Relaxed point defects in LaBiO3 (R3c)

Each is one defect in a periodic cell, named by the atoms that it adds and removes. Nearby atoms may have rearranged, and its site needn't be the most stable one. Unless it was free, the lattice is the bulk crystal's, which may come from another functional.

One interstitial N atom (Bi12La12NO36, charge +3), loosely relaxed in r2SCAN:
61
Lattice="-3.1715 1.8311 -9.8322 -6.343 -7.3243 -4.9161 -9.5145 5.4932 0" pbc="T T T"
La -9.531 -5.482 -14.74
O -10.355 -4.051 -12.902
O -13.55 -1.38 -12.919
O -17.167 0.172 -12.629
La -9.559 -1.839 -12.378
La -15.787 -1.792 -12.255
Bi -6.436 -0.051 -11.493
Bi -12.673 0.044 -11.482
O -8.74 -0.357 -10.593
O -8.816 -3.251 -10.48
O -11.739 2.31 -10.532
O -11.262 -1.749 -10.417
O -11.896 5.149 -10.438
O -14.918 -0.552 -10.345
La -16.178 1.387 -10.195
O -14.689 3.352 -10.081
La -9.432 1.83 -10.043
La -12.693 -3.655 -9.894
Bi -9.6 -1.749 -9.056
Bi -6.346 3.624 -9.04
Bi -12.251 3.693 -8.916
N -5.35 -2.193 -8.693
O -6.75 -2.217 -8.42
O -14.39 1.958 -8.293
O -10.483 0.446 -8.19
O -10.184 3.409 -8.175
O -7.3 -5.092 -8.086
O -7.81 1.728 -8.128
O -10.965 -3.64 -8.037
O -13.47 -2.171 -8.023
O -3.878 0.394 -7.972
La -12.723 0.013 -7.548
La -6.203 0.055 -7.444
Bi -9.472 1.738 -6.666
Bi -12.62 -3.6 -6.578
Bi -6.467 -3.854 -6.495
Bi -3.226 1.846 -6.48
O -12.006 1.56 -5.761
O -11.798 -1.332 -5.719
O -8.091 -0.079 -5.669
O -14.552 0.042 -5.716
O -8.62 -4.023 -5.583
O -5.506 -1.443 -5.589
O -5.563 1.489 -5.609
O -8.678 3.9 -5.494
O -11.171 5.44 -5.478
La -9.562 -1.847 -4.97
La -3.201 -1.813 -4.974
Bi -6.409 -0.046 -4.157
Bi -12.623 0.101 -4.195
Bi -9.514 5.296 -4.012
O -4.084 -3.33 -3.118
O -7.852 -1.826 -3.142
O -10.434 -0.26 -3.126
O -7.186 2.269 -3.104
O -11.034 3.456 -3.08
O -4.059 -0.405 -3.045
La -3.24 1.791 -2.55
La -9.402 1.829 -2.539
O -4.795 1.806 -0.709
O -2.258 0.382 -0.629

One interstitial N atom (Bi12La12NO36, charge -2, atomic moments summing to 0.8 μB), loosely relaxed in r2SCAN:
61
Lattice="-3.1715 1.8311 -9.8322 -6.343 -7.3243 -4.9161 -9.5145 5.4932 0" pbc="T T T"
Bi -12.653 -3.58 -13.924
O -13.59 -1.334 -12.964
O -10.359 -3.959 -12.873
O -17.404 0.037 -12.922
La -15.866 -1.721 -12.361
N -6.67 -1.873 -12.339
La -9.452 -1.796 -12.265
Bi -12.682 0.096 -11.506
Bi -6.207 0.02 -11.239
O -15.132 -0.238 -10.546
O -11.744 2.254 -10.473
O -8.762 -3.31 -10.382
O -11.236 -1.745 -10.405
O -8.658 -0.363 -10.403
O -14.271 3.672 -10.36
O -11.821 5.139 -10.403
La -12.689 -3.576 -9.977
La -6.406 -3.543 -9.926
La -9.437 1.85 -9.948
Bi -15.855 -1.713 -9.037
Bi -9.486 -1.82 -8.944
Bi -12.594 3.655 -8.947
O -13.401 -2.197 -8.151
O -7.168 -2.101 -8.177
O -7.243 -5.135 -8.094
O -10.979 -3.841 -8.105
O -4.057 0.415 -8.056
O -10.329 0.522 -8.078
O -14.103 1.757 -8.091
O -7.776 1.816 -8.069
O -10.196 3.397 -8.094
La -12.574 -0.062 -7.548
La -6.327 -0.031 -7.491
Bi -12.587 -3.6 -6.637
Bi -9.457 1.937 -6.613
Bi -6.131 -3.843 -6.534
Bi -3.243 1.841 -6.547
O -14.494 -0.269 -6.039
O -11.612 -1.577 -5.92
O -5.333 -1.218 -5.66
O -8.604 4.161 -5.676
O -8.711 -3.97 -5.572
O -8.008 -0.033 -5.613
O -11.843 1.556 -5.642
O -5.585 1.588 -5.642
O -11.23 5.428 -5.512
La -9.496 -1.791 -4.999
La -3.237 -1.842 -4.785
O -4.909 -3.674 -4.371
Bi -6.365 0.118 -4.18
Bi -12.812 0.23 -4.153
O -7.302 2.237 -3.231
O -7.8 -1.813 -3.064
O -10.315 -0.247 -3.142
O -4.029 -0.477 -2.908
O -10.899 3.826 -2.9
La -3.128 1.792 -2.499
La -9.511 1.906 -2.463
O -4.81 1.816 -0.665
O -2.219 0.514 -0.601
La -9.488 5.458 -0.061

One interstitial N atom (Bi12La12NO36, atomic moments summing to 0.8 μB), loosely relaxed in r2SCAN:
61
Lattice="-3.1715 1.8311 -9.8322 -6.343 -7.3243 -4.9161 -9.5145 5.4932 0" pbc="T T T"
O -13.611 -1.377 -12.961
O -10.344 -4.043 -12.912
O -17.363 -0.05 -12.899
La -9.526 -1.87 -12.321
La -15.85 -1.775 -12.292
Bi -12.678 0.063 -11.59
O -14.638 2.794 -11.307
O -11.255 -1.835 -10.472
O -8.718 -0.344 -10.499
O -11.798 2.312 -10.502
O -8.725 -3.297 -10.373
O -15.055 -0.375 -10.39
O -11.789 5.202 -10.424
N -14.542 3.729 -10.331
La -12.682 -3.654 -9.875
La -9.525 1.816 -9.913
La -6.498 -3.768 -9.659
Bi -9.604 -1.816 -8.993
Bi -6.388 3.623 -8.965
Bi -12.503 3.73 -8.957
O -7.872 1.72 -8.069
O -10.948 -3.664 -8.007
O -13.493 -2.179 -7.987
O -4.037 0.352 -8.019
O -10.475 0.462 -8.042
O -10.334 3.376 -8.036
O -14.219 1.819 -7.874
O -7.183 -5.222 -7.794
O -7.31 -2.258 -7.807
La -6.366 -0.07 -7.483
La -9.506 -5.477 -7.365
La -12.74 0.017 -7.403
Bi -9.506 1.797 -6.569
Bi -12.66 -3.629 -6.531
Bi -3.207 1.791 -6.542
Bi -6.334 -3.672 -6.388
O -11.777 -1.416 -5.582
O -5.444 -1.397 -5.6
O -8.032 -0.03 -5.646
O -11.873 1.494 -5.55
O -5.586 1.495 -5.622
O -8.731 -4.089 -5.489
O -14.338 -0.052 -5.482
O -8.616 4.025 -5.548
O -11.199 5.444 -5.527
La -9.477 -1.856 -5.065
La -12.684 3.659 -4.982
La -6.349 -7.281 -4.949
Bi -6.364 0.018 -4.158
Bi -12.599 0.017 -4.073
Bi -9.506 5.434 -4.061
O -10.096 -0.32 -3.333
O -4.135 -3.216 -3.171
O -7.792 -1.95 -3.163
O -4.011 -0.29 -3.116
O -7.168 2.248 -3.097
O -11.038 3.596 -3.106
La -9.47 1.878 -2.529
Bi -3.266 -1.789 -1.687
O -2.357 0.321 -0.561
O -4.868 1.763 -0.623

One interstitial N atom (Bi12La12NO36, charge +2, atomic moments summing to 0.7 μB), loosely relaxed in r2SCAN:
61
Lattice="-3.1715 1.8311 -9.8322 -6.343 -7.3243 -4.9161 -9.5145 5.4932 0" pbc="T T T"
Bi -12.727 -3.61 -13.895
O -10.319 -4.095 -12.975
O -13.498 -1.635 -12.943
O -17.34 -0.08 -12.936
La -9.502 -1.984 -12.447
Bi -12.62 -0.092 -11.49
O -14.437 3.804 -10.554
O -8.642 -3.243 -10.466
O -11.167 -1.979 -10.541
O -15.038 -0.331 -10.506
O -8.767 -0.325 -10.542
O -11.86 2.19 -10.485
O -11.774 5.123 -10.526
N -7.659 0.037 -10.023
La -15.864 1.853 -9.909
La -9.617 2.015 -9.713
Bi -15.832 -1.793 -9.039
Bi -12.734 3.728 -9.023
Bi -9.697 -2.141 -8.926
O -7.239 -5.067 -8.091
O -10.921 -3.803 -8.148
O -13.397 -2.173 -8.088
O -14.177 1.838 -8.072
O -7.213 -2.184 -7.992
O -4.051 0.311 -8.009
O -10.365 0.44 -7.978
O -7.867 1.993 -7.852
O -10.468 3.345 -7.925
La -12.675 0.037 -7.457
La -6.43 0.035 -7.464
La -9.521 5.492 -7.413
Bi -6.361 -3.65 -6.602
Bi -12.704 -3.641 -6.62
Bi -3.191 1.746 -6.559
Bi -9.558 1.822 -6.442
O -8.69 -4.092 -5.595
O -11.756 -1.465 -5.575
O -5.475 -1.471 -5.616
O -14.335 -0.075 -5.568
O -5.534 1.425 -5.597
O -11.921 1.459 -5.578
O -8.658 4.069 -5.553
O -11.198 5.45 -5.561
O -8.04 -0.041 -5.527
La -12.703 3.647 -5.108
La -6.404 3.577 -5.075
La -15.792 -1.854 -4.981
La -9.464 -1.877 -4.986
Bi -12.65 -0.055 -4.132
Bi -6.294 -0.059 -4.142
O -3.843 -0.413 -3.219
O -7.183 2.22 -3.157
O -10.873 3.495 -3.242
O -7.789 -2.001 -3.135
O -10.266 -0.463 -3.114
O -4.044 -3.253 -3.037
La -9.393 1.697 -2.552
La -3.116 1.731 -2.517
Bi -2.894 -1.829 -1.826
O -2.185 0.072 -0.856
O -4.839 1.762 -0.62

One interstitial Be atom (BeBi12La12O36, charge +2), loosely relaxed in r2SCAN:
61
Lattice="-3.1715 1.8311 -9.8322 -6.343 -7.3243 -4.9161 -9.5145 5.4932 0" pbc="T T T"
Bi -12.612 -3.585 -13.973
O -13.447 -1.479 -12.878
O -10.198 -3.992 -12.847
O -17.199 -0.039 -12.84
La -15.76 -1.88 -12.335
La -9.446 -1.857 -12.233
Bi -9.423 -5.529 -11.429
Bi -12.584 -0.033 -11.418
O -11.826 2.269 -10.504
O -12.069 5.105 -10.544
O -11.143 -1.854 -10.385
O -14.87 -0.669 -10.427
O -8.336 -2.939 -10.308
O -5.821 -1.704 -10.333
O -8.317 -0.39 -10.092
La -15.707 1.442 -9.995
La -9.439 1.825 -9.852
Be -7.36 -1.676 -9.763
Bi -12.512 3.664 -8.97
Bi -9.742 -1.787 -8.737
O -10.463 3.401 -8.155
O -7.239 -5.046 -8.118
O -7.236 -2.001 -8.084
O -10.484 0.381 -8.113
O -14.201 1.752 -8.137
O -11.019 -3.684 -7.994
O -13.517 -2.242 -7.983
O -7.909 1.909 -7.981
O -3.924 0.418 -7.909
La -9.471 -5.457 -7.45
La -6.328 0.142 -7.497
La -12.793 -0.017 -7.433
Bi -6.386 -3.557 -6.68
Bi -12.67 -3.663 -6.536
Bi -9.54 1.74 -6.509
O -5.509 -1.377 -5.743
O -11.955 1.475 -5.665
O -8.691 -3.911 -5.583
O -14.393 -0.029 -5.556
O -8.143 0.096 -5.575
O -5.533 1.538 -5.621
O -11.141 5.382 -5.624
O -11.774 -1.427 -5.529
O -8.689 3.823 -5.47
La -12.736 3.658 -5.149
La -6.364 3.649 -4.976
La -15.813 -1.79 -4.914
La -9.479 -1.779 -4.87
Bi -6.188 0.022 -4.157
Bi -12.689 0.05 -4.137
Bi -9.562 5.271 -4.068
O -3.951 -0.149 -3.427
O -10.953 3.405 -3.28
O -4.178 -3.06 -3.246
O -7.122 2.183 -3.082
O -7.725 -1.855 -2.99
O -10.347 -0.369 -2.987
La -9.361 1.755 -2.606
Bi -3.075 -1.759 -1.843
O -2.158 0.493 -0.675
O -4.812 1.778 -0.627

One interstitial Be atom (BeBi12La12O36), loosely relaxed in r2SCAN:
61
Lattice="-3.1715 1.8311 -9.8322 -6.343 -7.3243 -4.9161 -9.5145 5.4932 0" pbc="T T T"
O -13.629 -1.439 -12.968
O -17.293 -0.016 -12.891
O -10.317 -4.003 -12.797
La -15.873 -1.82 -12.292
La -9.486 -1.829 -12.296
Bi -12.688 0.003 -11.567
Bi -9.446 -5.453 -11.417
O -14.324 3.611 -10.583
O -8.696 -0.324 -10.452
O -11.816 2.195 -10.488
O -8.539 -3.222 -10.427
O -11.135 -1.813 -10.402
O -15.011 -0.304 -10.383
O -5.652 1.971 -10.347
La -12.664 -3.606 -9.933
La -9.567 1.811 -9.885
La -12.7 7.247 -9.811
La -6.286 -3.589 -9.734
Bi -12.656 3.684 -9.053
Bi -6.473 3.657 -9.1
Bi -15.858 -1.826 -8.981
Bi -9.482 -1.821 -8.988
O -10.991 -3.744 -8.155
O -7.361 -5.071 -8.058
O -13.432 -2.15 -8.075
O -6.76 -1.884 -8.121
O -10.387 0.403 -8.001
O -3.94 0.43 -7.987
O -7.903 2.013 -8.033
O -10.425 3.342 -7.975
O -14.07 2.134 -7.822
La -6.292 0.308 -7.631
La -12.7 0.067 -7.427
Be -5.69 -2.425 -7.062
Bi -12.681 -3.62 -6.618
Bi -9.554 1.868 -6.537
Bi -6.802 -4.45 -6.027
O -5.307 -1.323 -5.928
O -9.046 -3.976 -5.756
O -8.004 0.011 -5.725
O -11.742 -1.446 -5.644
O -14.247 -0.189 -5.59
O -11.825 1.447 -5.576
O -5.517 1.549 -5.628
O -8.638 4.08 -5.522
O -11.17 5.44 -5.521
La -9.484 -1.773 -5.069
La -12.676 3.616 -5.06
Bi -6.345 0.022 -4.289
Bi -12.636 -0.026 -4.108
O -4.1 -3.34 -3.248
O -7.829 -1.966 -3.203
O -4.025 -0.43 -3.208
O -10.231 -0.333 -3.188
O -7.163 2.155 -3.192
O -10.992 3.583 -3.172
La -3.346 1.741 -2.632
La -9.472 1.851 -2.557
Bi -3.165 -1.908 -1.722
O -8.624 3.363 -0.788
O -4.938 1.717 -0.725

One interstitial Be atom (BeBi12La12O36, charge -2), loosely relaxed in r2SCAN:
61
Lattice="-3.1715 1.8311 -9.8322 -6.343 -7.3243 -4.9161 -9.5145 5.4932 0" pbc="T T T"
Bi -12.599 -3.466 -13.982
O -13.497 -1.444 -12.968
O -10.272 -4.017 -12.853
O -17.286 0.004 -12.864
La -15.802 -1.812 -12.381
La -9.356 -1.789 -12.358
Bi -12.568 0.023 -11.532
Bi -9.444 -5.468 -11.343
O -14.17 3.082 -10.722
O -8.565 -3.181 -10.554
O -12.015 5.085 -10.586
O -11.262 -1.91 -10.46
O -15.033 -0.43 -10.479
Bi -6.47 0.589 -10.515
O -11.536 2.142 -10.48
O -8.84 -0.421 -10.403
La -15.852 1.741 -9.943
La -12.639 7.239 -9.728
La -9.346 1.813 -9.637
Bi -12.689 3.48 -9.222
Bi -9.528 -1.922 -9.007
O -7.452 -5.039 -8.17
O -11.072 -3.871 -8.066
O -13.493 -2.236 -8.069
O -7.197 -2.141 -8.024
O -14.229 1.704 -8.044
O -10.272 0.319 -7.846
O -10.467 3.316 -7.811
O -3.92 0.268 -7.697
O -7.864 2.049 -7.627
La -12.692 -0.082 -7.523
La -6.377 0.088 -7.329
Bi -6.517 -3.708 -6.636
Bi -9.595 1.887 -6.349
O -12.061 1.462 -5.809
La -12.764 3.743 -5.698
O -11.121 5.509 -5.746
O -8.767 -3.852 -5.645
O -5.623 -1.5 -5.642
O -11.839 -1.402 -5.587
O -14.417 -0.149 -5.587
O -5.488 1.459 -5.483
O -8.673 4.049 -5.541
O -7.981 0.023 -5.42
La -9.549 -1.71 -5.056
La -6.379 3.618 -5.044
Bi -12.764 0.159 -4.217
Bi -6.232 -0.08 -4.057
Bi -9.666 5.401 -4.143
O -3.676 -0.399 -3.811
O -11.111 3.435 -3.677
O -4.094 -3.053 -3.501
O -10.199 -0.36 -3.215
O -7.295 2.196 -3.157
O -7.765 -1.96 -3.147
Be -3.113 -1.827 -3.101
La -9.63 1.874 -2.688
La -3.288 1.616 -2.571
Bi -6.395 3.589 -1.715
O -1.953 0.736 -0.775
O -4.87 1.921 -0.54

One interstitial Be atom (BeBi12La12O36, charge -1, atomic moments summing to 0.7 μB), loosely relaxed in r2SCAN:
61
Lattice="-3.1715 1.8311 -9.8322 -6.343 -7.3243 -4.9161 -9.5145 5.4932 0" pbc="T T T"
O -13.593 -1.397 -12.988
O -17.267 -0.006 -12.823
O -10.36 -4.09 -12.691
La -9.522 -1.876 -12.357
La -15.826 -1.845 -12.308
Bi -12.665 0.048 -11.576
Bi -9.396 -5.482 -11.329
O -14.322 3.583 -10.595
O -8.532 -3.151 -10.485
O -8.727 -0.292 -10.489
O -11.782 2.226 -10.533
O -11.161 -1.788 -10.435
O -15.007 -0.302 -10.432
O -5.651 1.822 -10.138
La -12.684 -3.591 -9.946
La -9.559 1.829 -9.884
La -6.344 -3.615 -9.712
La -3.171 1.76 -9.721
Bi -12.66 3.672 -9.058
Bi -6.431 3.651 -9.125
Bi -9.503 -1.772 -9.035
Bi -15.967 -1.738 -9.005
O -7.638 -5.263 -8.508
O -11.021 -3.684 -8.174
O -13.419 -2.11 -8.051
O -6.727 -1.856 -8.131
O -10.396 0.408 -8.004
O -7.869 2.033 -8.006
O -10.407 3.327 -8.006
O -3.861 0.361 -7.898
O -14.026 2.164 -7.789
La -6.232 0.341 -7.629
La -12.695 0.071 -7.362
Be -5.696 -2.431 -7.059
Bi -12.702 -3.584 -6.62
Bi -9.522 1.897 -6.532
Bi -6.769 -4.47 -5.958
O -5.344 -1.334 -5.894
O -9.061 -3.994 -5.844
O -7.991 0.013 -5.74
O -11.723 -1.433 -5.609
O -5.494 1.545 -5.584
O -8.616 4.068 -5.584
O -11.167 5.324 -5.603
O -14.218 -0.179 -5.478
O -11.807 1.444 -5.524
La -9.457 -1.795 -5.082
La -12.702 3.588 -5.054
Bi -6.352 -0.008 -4.285
Bi -12.596 -0.016 -4.03
O -4.1 -3.372 -3.239
O -7.815 -1.926 -3.202
O -4.04 -0.451 -3.191
O -10.17 -0.291 -3.221
O -7.176 2.209 -3.184
O -11.025 3.608 -3.162
La -3.404 1.788 -2.703
La -9.475 1.897 -2.566
Bi -3.19 -1.93 -1.705
O -8.634 3.409 -0.785
O -4.918 1.697 -0.713

One interstitial Be atom (BeBi12La12O36, charge +1, atomic moments summing to 0.8 μB), loosely relaxed in r2SCAN:
61
Lattice="-3.1715 1.8311 -9.8322 -6.343 -7.3243 -4.9161 -9.5145 5.4932 0" pbc="T T T"
O -13.625 -1.437 -12.989
O -10.275 -3.963 -12.898
O -17.309 -0.056 -12.94
La -9.485 -1.811 -12.268
Bi -12.698 0.002 -11.558
Bi -9.461 -5.451 -11.481
O -14.348 3.571 -10.591
O -11.829 2.177 -10.501
O -8.56 -3.254 -10.399
O -11.142 -1.82 -10.392
O -14.999 -0.308 -10.386
O -8.677 -0.333 -10.429
La -12.668 -3.617 -9.912
La -9.563 1.813 -9.913
La -12.71 7.228 -9.863
La -6.299 -3.608 -9.748
Bi -12.649 3.684 -9.082
Bi -6.464 3.687 -9.074
Bi -9.495 -1.815 -8.98
O -11.002 -3.732 -8.102
O -13.464 -2.178 -8.065
O -6.753 -1.914 -8.083
O -7.922 1.994 -8.062
O -7.294 -5.108 -7.954
O -10.406 0.402 -8.027
O -4.006 0.443 -8.046
O -10.434 3.347 -8.004
O -14.124 2.067 -7.785
La -6.346 0.318 -7.595
La -12.705 0.042 -7.448
La -9.53 5.497 -7.384
Be -5.583 -2.337 -7.143
Bi -12.675 -3.645 -6.605
Bi -9.585 1.869 -6.563
Bi -6.716 -4.353 -6.047
O -5.301 -1.375 -5.904
O -8.933 -3.987 -5.708
O -8.018 0.009 -5.692
O -11.763 -1.435 -5.646
O -14.304 -0.193 -5.62
O -11.851 1.444 -5.579
O -5.533 1.543 -5.632
O -8.642 4.061 -5.535
O -11.183 5.475 -5.526
La -9.505 -1.774 -5.047
La -12.646 3.637 -5.037
Bi -6.357 0.032 -4.251
Bi -12.648 -0.041 -4.119
Bi -9.497 5.475 -4.074
O -4.071 -3.314 -3.179
O -7.821 -1.929 -3.192
O -4.025 -0.428 -3.181
O -10.293 -0.348 -3.184
O -7.159 2.125 -3.164
O -10.982 3.585 -3.158
La -3.321 1.735 -2.604
La -9.491 1.821 -2.567
Bi -3.154 -1.906 -1.707
O -8.663 3.311 -0.756
O -4.917 1.752 -0.711
O -2.367 0.343 -0.623

One interstitial C atom (Bi12CLa12O36, charge +2), loosely relaxed in r2SCAN:
61
Lattice="-3.1715 1.8311 -9.8322 -6.343 -7.3243 -4.9161 -9.5145 5.4932 0" pbc="T T T"
O -10.27 -3.981 -12.977
O -13.524 -1.474 -12.971
O -17.283 -0.029 -12.984
La -15.826 -1.837 -12.4
La -9.437 -1.799 -12.409
Bi -9.444 -5.451 -11.498
Bi -12.641 -0.034 -11.521
O -8.5 -3.151 -10.578
O -11.134 -1.881 -10.56
O -11.846 2.272 -10.583
O -14.451 3.636 -10.585
O -8.637 -0.289 -10.527
Bi -6.333 -0.003 -10.493
O -15.024 -0.426 -10.429
La -12.669 -3.665 -9.941
La -15.834 1.762 -9.874
La -9.588 1.846 -9.873
Bi -9.492 -1.837 -9.055
Bi -12.703 3.71 -9.146
Bi -6.348 3.654 -9.058
O -7.263 -5.105 -8.062
O -10.995 -3.733 -8.06
O -13.48 -2.207 -8.07
O -10.398 0.367 -8.068
O -7.168 -2.144 -8.007
O -7.856 1.811 -7.994
O -14.17 1.862 -7.997
O -10.427 3.324 -8.003
O -4.003 0.36 -7.915
La -12.714 -0.005 -7.512
La -6.349 0.055 -7.235
Bi -6.404 -3.648 -6.58
Bi -9.552 1.835 -6.565
O -11.917 1.479 -5.715
O -11.167 5.46 -5.69
O -8.767 -4.062 -5.643
O -11.803 -1.412 -5.555
O -14.353 -0.036 -5.615
La -12.726 3.681 -5.572
O -8.654 4.005 -5.593
O -5.533 -1.456 -5.543
O -8.028 0.022 -5.375
O -5.467 1.479 -5.441
La -9.514 -1.852 -4.997
La -15.791 -1.767 -4.98
Bi -12.649 0.029 -4.192
Bi -9.554 5.444 -4.171
Bi -6.345 -0.007 -4.018
O -11.377 3.373 -3.365
O -4.036 -2.82 -3.337
O -3.553 -0.58 -3.345
O -7.806 -1.9 -3.134
O -10.332 -0.38 -3.132
O -7.263 2.204 -3.148
C -3.148 -1.84 -2.921
La -9.573 1.814 -2.638
La -3.184 1.76 -2.568
Bi -6.369 3.631 -1.726
O -8.842 3.363 -0.791
O -2.277 0.308 -0.688
O -4.841 1.661 -0.703

One interstitial C atom (Bi12CLa12O36, charge +4), loosely relaxed in r2SCAN:
61
Lattice="-3.1715 1.8311 -9.8322 -6.343 -7.3243 -4.9161 -9.5145 5.4932 0" pbc="T T T"
Bi -12.79 -3.478 -14.037
O -13.565 -1.575 -12.992
O -10.233 -3.866 -12.92
O -17.285 -0.023 -12.872
La -9.485 -1.74 -12.256
La -15.857 -1.829 -12.237
Bi -9.513 -5.365 -11.485
Bi -6.299 -0.072 -11.451
Bi -12.696 0.012 -11.472
O -14.392 3.581 -10.557
O -11.866 2.091 -10.457
O -11.754 5.002 -10.516
O -8.643 -3.232 -10.445
O -11.168 -1.747 -10.353
O -14.98 -0.359 -10.383
O -8.59 -0.348 -10.359
La -15.902 1.776 -10.062
La -12.732 -3.581 -9.936
La -9.523 1.781 -9.879
La -12.559 7.126 -9.838
Bi -12.572 3.653 -9.078
Bi -9.548 -1.827 -8.957
O -7.367 -4.94 -8.18
O -11.045 -3.715 -8.154
O -4.101 0.523 -8.053
O -13.473 -2.253 -8.01
O -6.555 -2.067 -8.025
O -10.404 0.354 -7.995
O -7.902 2.016 -8
O -10.43 3.341 -8
O -14.372 2.001 -7.83
La -6.367 0.372 -7.45
C -5.502 -2.45 -7.391
La -12.7 -0.044 -7.444
Bi -12.592 -3.659 -6.581
Bi -9.616 1.876 -6.548
O -5.128 -1.791 -6.334
Bi -6.919 -4.485 -6.163
O -8.043 -6.322 -5.87
O -9.04 -3.825 -5.766
O -14.43 -0.183 -5.68
O -11.853 -1.467 -5.646
O -7.953 -0.008 -5.6
O -11.929 1.452 -5.612
O -5.519 1.507 -5.536
O -8.714 4.039 -5.463
O -11.193 5.506 -5.459
La -9.561 -1.689 -4.975
La -12.553 3.67 -4.94
Bi -12.723 -0.026 -4.128
Bi -6.475 0.196 -4.006
Bi -9.529 5.487 -4.012
O -4.024 -0.479 -3.159
O -7.21 2.074 -3.157
O -7.852 -1.784 -3.104
O -10.47 -0.38 -3.098
O -10.95 3.595 -3.108
O -3.957 -3.329 -2.98
La -3.335 1.738 -2.792
La -9.573 1.784 -2.541
O -4.791 1.605 -0.806

One interstitial C atom (Bi12CLa12O36, atomic moments summing to 1.3 μB), loosely relaxed in r2SCAN:
61
Lattice="-3.1715 1.8311 -9.8322 -6.343 -7.3243 -4.9161 -9.5145 5.4932 0" pbc="T T T"
Bi -12.641 -3.608 -13.936
O -13.557 -1.477 -12.953
O -10.289 -4.058 -12.932
O -17.349 -0.084 -12.921
La -9.471 -1.946 -12.407
La -15.832 -1.81 -12.293
Bi -12.57 -0.079 -11.558
O -9.124 0.263 -11.168
O -11.09 -1.942 -10.513
O -14.973 -0.359 -10.461
O -14.403 3.612 -10.513
O -11.889 5.141 -10.471
O -8.616 -3.386 -10.434
O -11.815 2.235 -10.387
C -8.35 -0.322 -10.321
La -15.82 1.772 -9.877
La -9.578 2.085 -9.618
Bi -15.791 -1.86 -8.987
Bi -12.774 3.706 -8.994
Bi -9.472 -1.993 -8.94
O -13.404 -2.162 -8.059
O -7.198 -5.091 -8.005
O -10.977 -3.78 -8.037
O -7.159 -2.187 -7.992
O -4.107 0.382 -8.042
O -14.164 1.789 -8.017
O -10.317 0.423 -7.887
O -7.826 1.976 -7.817
O -10.452 3.362 -7.777
La -12.633 0.02 -7.446
La -6.416 0.053 -7.449
Bi -12.659 -3.639 -6.587
Bi -6.336 -3.657 -6.55
Bi -3.169 1.767 -6.539
Bi -9.503 1.831 -6.366
O -8.696 -4.016 -5.616
O -11.785 -1.446 -5.584
O -5.406 -1.435 -5.623
O -7.996 -0.054 -5.559
O -11.895 1.446 -5.569
O -5.525 1.442 -5.551
O -14.341 -0.063 -5.536
O -8.57 4.078 -5.528
O -11.144 5.498 -5.525
La -12.619 3.663 -5.056
La -15.839 -1.834 -4.96
La -9.487 -1.843 -5.041
La -6.301 3.621 -5
Bi -6.253 -0.082 -4.11
Bi -12.655 -0.012 -4.112
O -7.825 -2.089 -3.284
O -10.833 3.492 -3.284
O -3.833 -0.358 -3.238
O -4.005 -3.28 -3.142
O -10.203 -0.392 -3.136
O -7.183 2.226 -3.111
La -9.408 1.75 -2.496
La -3.125 1.774 -2.515
Bi -2.966 -1.866 -1.753
O -2.261 0.396 -0.657
O -4.844 1.841 -0.578

One interstitial C atom (Bi12CLa12O36, charge -2), loosely relaxed in r2SCAN:
61
Lattice="-3.1715 1.8311 -9.8322 -6.343 -7.3243 -4.9161 -9.5145 5.4932 0" pbc="T T T"
O -13.643 -1.359 -12.952
O -10.355 -4.015 -12.865
O -17.406 -0.038 -12.86
La -15.875 -1.814 -12.329
La -9.521 -1.843 -12.269
Bi -12.723 0.09 -11.572
Bi -6.353 0.01 -11.403
O -14.666 2.804 -11.264
O -11.85 2.314 -10.469
O -11.28 -1.821 -10.425
O -15.05 -0.368 -10.408
O -8.756 -0.414 -10.415
O -11.736 5.27 -10.446
O -8.775 -3.343 -10.338
C -14.641 3.863 -10.329
La -12.677 -3.639 -9.853
La -9.576 1.819 -9.908
La -6.505 -3.763 -9.667
Bi -6.389 3.573 -8.973
Bi -12.777 3.787 -8.974
Bi -9.633 -1.837 -8.938
O -7.809 1.604 -8.137
O -10.03 3.318 -8.056
O -10.961 -3.713 -8.015
O -4.097 0.394 -8.05
O -10.472 0.46 -8.015
O -13.467 -2.165 -7.935
O -14.225 1.798 -7.856
O -7.136 -5.286 -7.783
O -7.391 -2.38 -7.781
La -6.404 -0.193 -7.567
La -9.487 -5.497 -7.393
La -12.712 0.039 -7.344
Bi -9.398 1.779 -6.591
Bi -12.676 -3.651 -6.505
Bi -3.254 1.789 -6.532
Bi -6.343 -3.713 -6.362
O -8.04 -0.136 -5.757
O -5.45 -1.448 -5.674
O -5.702 1.525 -5.729
O -11.771 -1.412 -5.551
O -11.144 5.418 -5.571
O -8.724 -4.099 -5.451
O -11.827 1.499 -5.497
O -8.56 4.043 -5.548
O -14.306 -0.017 -5.439
La -9.459 -1.866 -5.049
La -12.684 3.7 -4.967
La -15.808 -1.775 -4.936
Bi -6.264 0.05 -4.222
Bi -9.49 5.443 -4.078
Bi -12.541 0.065 -4.011
O -4.06 0.024 -3.589
O -10.1 -0.295 -3.338
O -4.121 -3.195 -3.138
O -7.819 -1.978 -3.11
O -7.179 2.249 -3.074
O -11.05 3.66 -3.142
La -9.517 1.908 -2.451
O -4.826 1.669 -0.678
O -2.264 0.35 -0.541
